Relaxed structures from a DFT study of Pd on Ru's site in RuAl (Pm-3m)

They can include metastable forms and reference structures, such as a clean host or a free molecule. Learned potentials proposed many of the starting structures, and made any amorphous part.

A periodic cell (Al64PdRu63), relaxed in PBEsol:
128
Lattice="11.9032 0 0 0 11.9032 0 0 0 11.9032" pbc="T T T"
Pd 0 0 -0.001
Ru 5.952 0 -0.001
Ru 8.948 0 -0.001
Ru 0 2.955 -0.001
Ru 5.952 2.977 -0.001
Ru 8.928 2.975 -0.001
Ru 0 5.951 -0.001
Ru 2.978 5.952 -0.001
Ru 5.952 5.952 -0.001
Ru 8.927 5.952 -0.001
Ru 0.001 8.948 0
Ru 5.952 8.926 -0.001
Ru 8.928 8.927 -0.001
Al 1.518 1.517 1.515
Al 4.463 1.485 1.485
Al 7.441 1.485 1.485
Al 10.387 1.516 1.516
Al 1.487 4.462 1.484
Al 4.465 4.464 1.484
Al 7.44 4.465 1.485
Al 10.418 4.463 1.485
Al 1.486 7.44 1.484
Al 4.465 7.439 1.484
Al 7.439 7.439 1.484
Al 10.419 7.44 1.484
Al 1.518 10.387 1.516
Al 4.463 10.418 1.485
Al 7.441 10.417 1.485
Al 10.386 10.387 1.516
Ru 0.001 0 2.955
Ru 2.976 0.001 2.975
Ru 5.952 0 2.976
Ru 8.928 0 2.975
Ru 0.001 2.975 2.975
Ru 2.986 2.985 2.985
Ru 5.952 2.975 2.974
Ru 8.919 2.985 2.985
Ru 0.001 5.951 2.976
Ru 2.975 5.952 2.974
Ru 5.952 5.952 2.973
Ru 8.929 5.952 2.974
Ru 0.001 8.927 2.975
Ru 2.986 8.917 2.985
Ru 5.952 8.928 2.974
Ru 8.919 8.918 2.985
Al 1.486 1.486 4.463
Al 4.465 1.485 4.464
Al 7.439 1.485 4.464
Al 10.418 1.486 4.463
Al 1.486 4.465 4.464
Al 4.468 4.468 4.466
Al 7.436 4.468 4.466
Al 10.418 4.464 4.463
Al 1.485 7.438 4.464
Al 4.468 7.436 4.467
Al 7.436 7.436 4.467
Al 10.419 7.438 4.464
Al 1.486 10.418 4.462
Al 4.465 10.418 4.463
Al 7.439 10.418 4.463
Al 10.418 10.418 4.462
Ru 0 0 5.951
Ru 2.978 0 5.951
Ru 5.952 0 5.951
Ru 8.926 0 5.95
Ru 0.001 2.977 5.951
Ru 2.975 2.975 5.95
Ru 5.952 2.975 5.951
Ru 8.929 2.975 5.951
Ru 0.001 5.951 5.951
Ru 2.975 5.952 5.951
Ru 5.952 5.952 5.951
Ru 8.93 5.952 5.951
Ru 0 8.926 5.951
Ru 2.975 8.928 5.951
Ru 5.952 8.929 5.951
Ru 8.929 8.928 5.95
Al 1.486 1.486 7.439
Al 4.466 1.485 7.438
Al 7.439 1.485 7.438
Al 10.418 1.486 7.439
Al 1.486 4.465 7.438
Al 4.468 4.468 7.435
Al 7.436 4.468 7.435
Al 10.418 4.465 7.438
Al 1.486 7.438 7.438
Al 4.468 7.436 7.435
Al 7.436 7.436 7.435
Al 10.419 7.438 7.438
Al 1.486 10.418 7.439
Al 4.465 10.417 7.438
Al 7.439 10.417 7.438
Al 10.418 10.417 7.439
Ru 0.001 0 8.946
Ru 2.977 0 8.927
Ru 5.952 0 8.925
Ru 8.928 0 8.926
Ru 0 2.976 8.927
Ru 2.986 2.985 8.917
Ru 5.952 2.975 8.928
Ru 8.918 2.985 8.917
Ru 0.001 5.951 8.925
Ru 2.975 5.952 8.928
Ru 5.952 5.952 8.928
Ru 8.929 5.952 8.928
Ru 0.001 8.927 8.927
Ru 2.986 8.918 8.917
Ru 5.952 8.928 8.928
Ru 8.919 8.918 8.917
Al 1.517 1.517 10.386
Al 4.464 1.485 10.417
Al 7.44 1.485 10.416
Al 10.387 1.516 10.385
Al 1.486 4.463 10.417
Al 4.465 4.465 10.417
Al 7.439 4.465 10.417
Al 10.418 4.463 10.417
Al 1.485 7.44 10.418
Al 4.465 7.439 10.417
Al 7.439 7.439 10.417
Al 10.419 7.44 10.417
Al 1.517 10.386 10.385
Al 4.464 10.417 10.417
Al 7.441 10.417 10.416
Al 10.387 10.386 10.386
Ru 2.956 0 11.902
Ru 2.977 2.975 11.901
Ru 2.976 8.927 11.902
